Relaxed structures from a DFT study of the aqueous cleavage of the Sn-O bond of Sn(OH)3-OGa(OH)2(H2O) (a cluster model of an oxide of In, Ga, Zn or Sn, such as IGZO or ITO) by HCl; 3 further explicit waters, its parts already together

They can include metastable forms and fragments. Learned potentials proposed many of the starting structures.

The reactants' complex (1 Cl, 1 Ga, 14 H, 10 O and 1 Sn atoms, singlet), relaxed in B3LYP-D4 in a continuum of water:
27
pbc="F F F"
O 0.279 1.554 -1.635
Ga 1.742 0.573 -0.823
O 2.105 -0.912 -1.847
O 3.13 1.648 -0.364
O 0.787 -0.222 0.62
Sn -0.927 -1.509 0.359
O -0.266 -2.625 1.896
O -1.489 -0.236 -1.134
O -2.566 -2.642 0.072
Cl 0.033 1.899 2.776
O -0.3 3.47 0.048
O -1.967 -0.155 1.78
O 0.297 -2.577 -1.118
H -1.392 0.565 2.178
H 2.22 -0.729 -2.792
H 0.666 0.423 1.363
H 2.828 2.444 0.099
H 0.593 -2.302 2.211
H -1.898 -0.708 -1.876
H -2.581 -3.392 0.688
H -0.189 3.043 0.931
H -0.512 0.913 -1.545
H 0.333 4.206 0.043
H -2.737 0.301 1.393
H 0.052 2.351 -1.051
H 1.051 -1.995 -1.5
H 0.709 -3.387 -0.772

The products' complex (1 Cl, 1 Ga, 14 H, 10 O and 1 Sn atoms, singlet), relaxed in B3LYP-D4 in a continuum of water:
27
pbc="F F F"
O 0.212 -1.643 -1.998
Ga 1.233 -0.101 -1.988
O 2.553 -0.178 -3.258
O 1.994 -0.059 -0.206
O 0.262 1.485 -1.892
Sn -0.833 1.011 1.994
O -1.03 -0.98 1.905
O -1.518 1.167 -0.071
O -2.353 2.186 2.517
Cl -0.016 0.902 4.28
O 0.881 1.794 1.275
O -2.058 -1.355 -0.664
O 1.381 -2.087 1.306
H 0.172 -2.056 -2.873
H 3.028 0.663 -3.332
H 1.824 -0.887 0.356
H 1.639 0.706 0.347
H -1.486 -1.256 1.077
H -1.9 0.293 -0.371
H -2.874 2.42 1.73
H -0.802 1.374 -0.778
H -0.137 1.732 -2.74
H 1.472 2.073 1.994
H -2.827 -1.761 -1.091
H -1.26 -1.541 -1.24
H 1.934 -2.157 2.098
H 0.505 -1.742 1.623

An intermediate (1 Cl, 1 Ga, 14 H, 10 O and 1 Sn atoms, singlet), relaxed in B3LYP-D4 in a continuum of water:
27
pbc="F F F"
O -2.107 3.93 -0.21
Ga -1.329 2.338 0.233
O -0.372 2.169 1.818
O -2.447 0.867 0.031
O 0.096 1.858 -0.987
Sn 1.21 0.032 -1.005
O -0.812 -0.773 -1.101
O 1.862 -1.886 -0.772
O 2.937 1.035 -0.691
Cl 1.319 0.055 -3.44
O -0.341 -3.258 -0.165
O -0.263 -1.993 2.241
O 0.978 0.051 1.136
H -1.595 4.684 0.119
H -0.938 2.079 2.6
H 0.293 -2.452 2.889
H -0.865 -1.705 -0.765
H -1.535 -0.209 -0.647
H -3.223 1.057 -0.517
H 3.353 1.281 -1.533
H 2.427 -2.156 -1.513
H -0.546 -4.111 -0.576
H 0.574 -2.997 -0.453
H -0.359 -2.621 1.487
H 0.666 2.608 -1.225
H 0.494 0.867 1.5
H 0.524 -0.751 1.547

An intermediate (1 Cl, 1 Ga, 14 H, 10 O and 1 Sn atoms, singlet), relaxed in B3LYP-D4 in a continuum of water:
27
pbc="F F F"
O -0.303 0.819 2.015
Ga -0.19 -1.087 1.556
O -1.979 -1.596 1.663
O 0.915 -1.954 2.724
O 0.309 -1.003 -0.215
Sn -0.86 -0.127 -1.604
O -1.211 1.446 -0.293
O 0.912 1.06 -2.292
O -2.021 0.71 -3.036
Cl -0.339 -1.904 -3.214
O 2.2 1.679 1.947
O -2.601 -1.256 -0.81
O 2.588 0.278 -0.39
H 2.738 1.322 2.67
H -2.102 -2.492 2.011
H 2.484 1.184 1.14
H 1.848 -1.808 2.503
H -2.105 1.812 -0.368
H 1.184 0.917 -3.214
H -2.336 1.578 -2.736
H 3.364 -0.269 -0.583
H 0.628 1.198 2.07
H 1.812 -0.351 -0.26
H -3.449 -0.793 -0.922
H -0.711 1.214 1.16
H 1.71 0.869 -1.716
H -2.484 -1.446 0.191
